Relaxed crystal structures

NiCoSnO5 (P-1), relaxed in r2SCAN+U+rVV10:
{"group": "P-1", "cell": {"a": 5.171, "b": 5.174, "c": 8.25, "alpha": 106.23, "beta": 107.77, "gamma": 90.07}, "sites": [["Ni", "2i", 0.1273, 0.1059, 0.2359], ["Co", "2i", 0.39, 0.3973, 0.7711], ["Sn", "2i", 0.2291, 0.7497, 0.5], ["O", "1a", 0, 0, 0], ["O", "1e", 0.5, 0.5, 0], ["O", "2i", 0.0523, 0.5708, 0.6692], ["O", "2i", 0.1174, 0.0739, 0.6687], ["O", "2i", 0.3844, 0.8627, 0.3286], ["O", "2i", 0.451, 0.3663, 0.3286]]}

NiCoSnO5 (Cc), relaxed in r2SCAN+U+rVV10:
{"group": "Cc", "cell": {"a": 10.06, "b": 5.059, "c": 7.053, "beta": 112.25}, "sites": [["Co", "4a", 0, 0.004, 0], ["Ni", "4a", 0.1297, 0.5116, 0.2209], ["Sn", "4a", 0.8679, 0.5105, 0.2727], ["O", "4a", 0.0009, 0.1818, 0.2538], ["O", "4a", 0.0791, 0.675, 0.4532], ["O", "4a", 0.9164, 0.6768, 0.0455], ["O", "4a", 0.1756, 0.1446, 0.637], ["O", "4a", 0.8217, 0.1359, 0.8629]]}

NiCoSnO5 (Cc), relaxed in r2SCAN+U+rVV10:
{"group": "Cc", "cell": {"a": 14.785, "b": 4.784, "c": 5.404, "beta": 124.02}, "sites": [["Sn", "4a", 0.25, 0.2487, 0.5], ["Co", "4a", 0.0525, 0.2462, 0.5272], ["Ni", "4a", 0.946, 0.2499, 0.9588], ["O", "4a", 0.0001, 0.9517, 0.2313], ["O", "4a", 0.0888, 0.4152, 0.2604], ["O", "4a", 0.9099, 0.4123, 0.2499], ["O", "4a", 0.1937, 0.8995, 0.2388], ["O", "4a", 0.8033, 0.8962, 0.2533]]}

NiCoSnO5 (P-1), relaxed in r2SCAN+U+rVV10:
{"group": "P-1", "cell": {"a": 7.716, "b": 4.79, "c": 5.436, "alpha": 88.22, "beta": 122.13, "gamma": 73.28}, "sites": [["Co", "2i", 0.1052, 0.1967, 0.5308], ["Ni", "2i", 0.1085, 0.7006, 0.0365], ["Sn", "1f", 0.5, 0, 0.5], ["Sn", "1e", 0.5, 0.5, 0], ["O", "2i", -0.0036, 0.9524, 0.2578], ["O", "2i", 0.177, 0.321, 0.2598], ["O", "2i", 0.1801, 0.4926, 0.7469], ["O", "2i", 0.392, 0.7019, 0.2438], ["O", "2i", 0.3905, 0.9075, 0.7421]]}

NiCoO3 (R-3), relaxed in r2SCAN+U+rVV10:
{"group": "R-3", "cell": {"a": 4.814, "c": 13.132}, "sites": [["Ni", "6c", 0, 0, 0.3522], ["Co", "6c", 0, 0, 0.1553], ["O", "18f", 0.3094, 0.0106, 0.2467]]}

NiCoO3 (R3c), relaxed in r2SCAN+U+rVV10:
{"group": "R3c", "cell": {"a": 4.812, "c": 13.033}, "sites": [["Ni", "6a", 0, 0, 0.351], ["Co", "6a", 0, 0, 0.1558], ["O", "18b", 0.2999, -0.008, 0.2523]]}

NiCoSnO5 (P21/c), relaxed in r2SCAN+U+rVV10:
{"group": "P2_1/c", "cell": {"a": 24.705, "b": 4.813, "c": 5.338, "beta": 90.41}, "sites": [["Ni", "4e", 0.0432, 0.5026, 0.3229], ["Ni", "4e", 0.1845, 1.0022, 0.8903], ["Co", "4e", 0.098, 0.4978, 0.7375], ["Co", "4e", 0.2381, 0.9962, 0.3051], ["Sn", "4e", 0.3366, -0.0028, 0.9798], ["Sn", "4e", 0.4454, 0.0004, 0.6596], ["O", "4e", 0.0713, 0.1975, 0.5251], ["O", "4e", 0.1128, 0.6583, 0.4052], ["O", "4e", 0.0284, 0.6516, 0.6666], ["O", "4e", 0.2115, 0.6982, 0.0923], ["O", "4e", 0.2574, 0.1672, 0.9849], ["O", "4e", 0.1683, 0.1519, 0.2319], ["O", "4e", 0.3081, 0.6481, 0.809], ["O", "4e", 0.3681, 0.3287, 0.1677], ["O", "4e", 0.4138, 0.6711, 0.4735], ["O", "4e", 0.4776, 0.3266, 0.8478]]}

NiCoSnO5 (P-1), relaxed in r2SCAN+U+rVV10:
{"group": "P-1", "cell": {"a": 7.61, "b": 8.632, "c": 5.942, "alpha": 89.34, "beta": 100.61, "gamma": 106.96}, "sites": [["Ni", "2i", 0.3167, 0.6971, 0.4523], ["Sn", "2i", 0.3031, 0.6982, 0.9463], ["Ni", "2i", 0.1056, 0.3917, 0.6347], ["Sn", "2i", 0.1101, 0.9148, 0.1793], ["Co", "2i", 0.3014, 0.0706, 0.6946], ["Co", "2i", 0.2944, 0.3377, 0.1963], ["O", "2i", 0.1008, 0.1447, 0.1239], ["O", "2i", 0.1228, 0.6739, 0.1862], ["O", "2i", 0.2793, 0.4535, 0.9452], ["O", "2i", 0.2884, 0.9314, 0.9497], ["O", "2i", 0.106, 0.161, 0.6503], ["O", "2i", 0.1288, 0.6311, 0.6298], ["O", "2i", 0.2867, 0.4523, 0.4302], ["O", "2i", 0.3029, 0.9342, 0.4661], ["O", "2i", 0.5053, 0.2694, 0.2672], ["O", "2i", 0.5121, 0.2542, 0.7489]]}

NiCoSnO5 (Pna21), relaxed in r2SCAN+U+rVV10:
{"group": "Pna2_1", "cell": {"a": 5.44, "b": 4.819, "c": 12.331}, "sites": [["Co", "4a", 0.1921, 0.4902, 0.053], ["Ni", "4a", 0.7861, 0.4984, 0.9475], ["Sn", "4a", 0.8717, 0.4989, 0.2514], ["O", "4a", 0.9736, 0.2045, -0.0011], ["O", "4a", 0.8822, 0.6766, 0.0922], ["O", "4a", 0.1264, 0.6687, 0.9106], ["O", "4a", 0.6495, 0.2209, 0.1837], ["O", "4a", 0.3156, 0.1824, 0.8102]]}

NiCoSnO5 (Cc), relaxed in r2SCAN+U+rVV10:
{"group": "Cc", "cell": {"a": 9.803, "b": 5.258, "c": 7.118, "beta": 112.06}, "sites": [["Sn", "4a", 0, 0.0038, 0], ["Ni", "4a", 0.1238, 0.5051, 0.2112], ["Co", "4a", 0.8675, 0.505, 0.2761], ["O", "4a", 0.0001, 0.1957, 0.2521], ["O", "4a", 0.0895, 0.6523, 0.4524], ["O", "4a", 0.9333, 0.6485, 0.0685], ["O", "4a", 0.1978, 0.1581, 0.6709], ["O", "4a", 0.8018, 0.1604, 0.8427]]}

Co2SnO5 (C2/c), no spin, relaxed in r2SCAN+U+rVV10:
{"group": "C2/c", "cell": {"a": 12.616, "b": 4.766, "c": 5.263, "beta": 102.18}, "sites": [["Co", "8f", 0.0527, 0.2484, 0.5707], ["Sn", "4c", 0.25, 0.25, 0], ["O", "4e", 0, 0.0525, 0.25], ["O", "8f", 0.0882, 0.409, 0.9184], ["O", "8f", 0.1935, 0.1054, 0.6401]]}

Co2SnO5 (P21/c), no spin, relaxed in r2SCAN+U+rVV10:
{"group": "P2_1/c", "cell": {"a": 24.643, "b": 4.783, "c": 5.257, "beta": 90.09}, "sites": [["Co", "4e", 0.0429, 0.4997, 0.3287], ["Co", "4e", 0.1827, 1.0016, 0.9008], ["Co", "4e", 0.0969, 0.4997, 0.7424], ["Co", "4e", 0.236, 0.9969, 0.3141], ["Sn", "4e", 0.3349, -0.004, 0.9834], ["Sn", "4e", 0.4448, 0.0007, 0.6605], ["O", "4e", 0.0698, 0.1966, 0.5357], ["O", "4e", 0.1123, 0.6528, 0.4078], ["O", "4e", 0.0276, 0.6537, 0.6632], ["O", "4e", 0.209, 0.6973, 0.107], ["O", "4e", 0.2537, 0.158, 0.9833], ["O", "4e", 0.1671, 0.1542, 0.2347], ["O", "4e", 0.3065, 0.6425, 0.8194], ["O", "4e", 0.3667, 0.3311, 0.1673], ["O", "4e", 0.413, 0.6671, 0.4799], ["O", "4e", 0.4773, 0.3311, 0.8432]]}

NiCoSnO5 (P-1), relaxed in r2SCAN+U+rVV10:
{"group": "P-1", "cell": {"a": 5.012, "b": 7.215, "c": 9.522, "alpha": 111.52, "beta": 90.56, "gamma": 90.22}, "sites": [["Ni", "2i", 0.2489, 0.107, 0.0288], ["Ni", "2i", 0.2509, 0.612, 0.0196], ["Co", "2i", 0.245, 0.9975, 0.2527], ["Co", "2i", 0.2499, 0.4965, 0.251], ["Sn", "2i", 0.2485, 0.2572, 0.6412], ["Sn", "2i", 0.2571, 0.7615, 0.6429], ["O", "2i", 0.0511, 0.4415, 0.8399], ["O", "2i", 0.073, 0.0176, 0.6532], ["O", "2i", 0.0811, 0.6346, 0.4332], ["O", "2i", 0.0945, 0.2479, 0.2466], ["O", "2i", 0.1036, 0.8762, 0.053], ["O", "2i", 0.379, 0.3659, 0.0595], ["O", "2i", 0.4001, 0.7398, 0.2389], ["O", "2i", 0.4191, 0.1358, 0.4359], ["O", "2i", 0.4403, 0.5186, 0.6528], ["O", "2i", 0.4587, 0.9412, 0.8463]]}

Co2SnO5 (P21/c), no spin, relaxed in r2SCAN+U+rVV10:
{"group": "P2_1/c", "cell": {"a": 9.452, "b": 4.95, "c": 7.125, "beta": 111.84}, "sites": [["Co", "4e", 0.0288, 0.2488, 0.1063], ["Co", "4e", 0.2488, 0.2497, 0.4929], ["Sn", "4e", 0.3583, 0.75, 0.2426], ["O", "4e", 0.0509, 0.1009, 0.3674], ["O", "4e", 0.1448, 0.549, 0.5547], ["O", "4e", 0.2325, 0.1053, 0.7373], ["O", "4e", 0.3453, 0.5689, 0.9816], ["O", "4e", 0.433, 0.0754, 0.1323]]}
